Relaxed crystal structures

BaB2C5 (C2), relaxed in r2SCAN:
{"group": "C2", "cell": {"a": 18.189, "b": 4.532, "c": 5.695, "beta": 114.49}, "sites": [["Ba", "4c", 0.1327, 0.574, 0.5077], ["C", "2a", 0, 0.3196, 0], ["C", "2a", 0, 0.6382, 0], ["C", "4c", 0.0692, 0.8002, -0.0078], ["B", "4c", 0.071, 0.1457, -0.005], ["C", "4c", 0.1442, 0.3207, 0.0089], ["C", "4c", 0.1417, 0.6402, 0.0122], ["C", "4c", 0.2123, 0.8014, 0.0195], ["B", "4c", 0.2149, 0.1405, -0.001]]}

BaB2C4 (C2), relaxed in r2SCAN:
{"group": "C2", "cell": {"a": 7.901, "b": 4.566, "c": 5.599, "beta": 112.7}, "sites": [["Ba", "2b", 0, 0.452, 0.5], ["B", "4c", 0.3354, 0.4, 0.0055], ["C", "2a", 0, 0.3988, 0], ["C", "2a", 0, 0.7184, 0], ["C", "4c", 0.3353, 0.7398, -0.0184]]}

BaB2C5 (C2), relaxed in PBEsol:
{"group": "C2", "cell": {"a": 18.24, "b": 4.532, "c": 5.113, "beta": 94.05}, "sites": [["Ba", "4c", 0.1354, 0.905, 0.4952], ["C", "2a", 0, 0.3009, 0], ["C", "2a", 0, 0.6177, 0], ["C", "4c", 0.0696, 0.7793, -0.0117], ["B", "4c", 0.0707, 0.1268, -0.0128], ["C", "4c", 0.1429, 0.2991, -0.0071], ["C", "4c", 0.1398, 0.618, -0.0054], ["C", "4c", 0.2092, 0.7806, 0.0031], ["B", "4c", 0.2157, 0.1218, 0.0016]]}

BaB2C5 (C2), relaxed in PBEsol:
{"group": "C2", "cell": {"a": 18.275, "b": 4.518, "c": 5.743, "beta": 117.58}, "sites": [["Ba", "4c", 0.1278, 0.53, 0.5052], ["C", "2a", 0, 0.4024, 0], ["C", "2a", 0, 0.7233, 0], ["C", "4c", 0.0706, 0.8822, 0.0105], ["B", "4c", 0.0724, 0.2208, 0.0027], ["C", "4c", 0.1503, 0.3822, 0.0244], ["B", "4c", 0.1472, 0.7237, 0.0238], ["C", "4c", 0.2179, 0.9018, 0.0085], ["C", "4c", 0.218, 0.229, 0.0127]]}

BaB2C5 (C2), relaxed in r2SCAN:
{"group": "C2", "cell": {"a": 18.277, "b": 4.518, "c": 5.85, "beta": 117.84}, "sites": [["Ba", "4c", 0.1275, 0.53, 0.5045], ["C", "2a", 0, 0.4036, 0], ["C", "2a", 0, 0.7244, 0], ["C", "4c", 0.0703, 0.8837, 0.0084], ["B", "4c", 0.0722, 0.2221, 0.0011], ["C", "4c", 0.15, 0.3837, 0.0221], ["B", "4c", 0.1469, 0.7248, 0.0213], ["C", "4c", 0.2176, 0.903, 0.007], ["C", "4c", 0.2178, 0.2308, 0.0115]]}

BaB2C5 (Pm), relaxed in r2SCAN:
{"group": "Pm", "cell": {"a": 4.539, "b": 5.193, "c": 9.395, "beta": 104.03}, "sites": [["Ba", "1b", 0.619, 0.5, 0.137], ["Ba", "1b", 0.3066, 0.5, 0.6061], ["C", "1a", 0.3298, 0, 0.001], ["C", "1a", 0.6487, 0, 0.0002], ["C", "1a", 0.882, 0, 0.1416], ["C", "1a", 0.7404, 0, 0.8614], ["B", "1a", 0.2278, 0, 0.1444], ["B", "1a", 0.0836, 0, 0.8582], ["C", "1a", 0.4753, 0, 0.2876], ["C", "1a", 0.1875, 0, 0.7157], ["C", "1a", 0.792, 0, 0.2828], ["C", "1a", 0.5106, 0, 0.7223], ["C", "1a", 0.0223, 0, 0.4212], ["C", "1a", 0.6018, 0, 0.5827], ["B", "1a", 0.3674, 0, 0.4313], ["B", "1a", 0.9337, 0, 0.571]]}

BaB2C5 (C2), relaxed in r2SCAN:
{"group": "C2", "cell": {"a": 18.253, "b": 4.471, "c": 9.327, "beta": 146.46}, "sites": [["Ba", "4c", 0.1189, 0, 0.5301], ["C", "2a", 0, 0.2139, 0], ["C", "2a", 0, 0.5477, 0], ["C", "4c", 0.0618, 0.7141, -0.0132], ["C", "4c", 0.0695, 0.0432, 0.0041], ["C", "4c", 0.133, 0.1971, -0.0091], ["B", "4c", 0.1174, 0.5384, -0.0524], ["C", "4c", 0.1891, 0.6976, -0.0597], ["B", "4c", 0.2134, 0.0298, 0.0028]]}
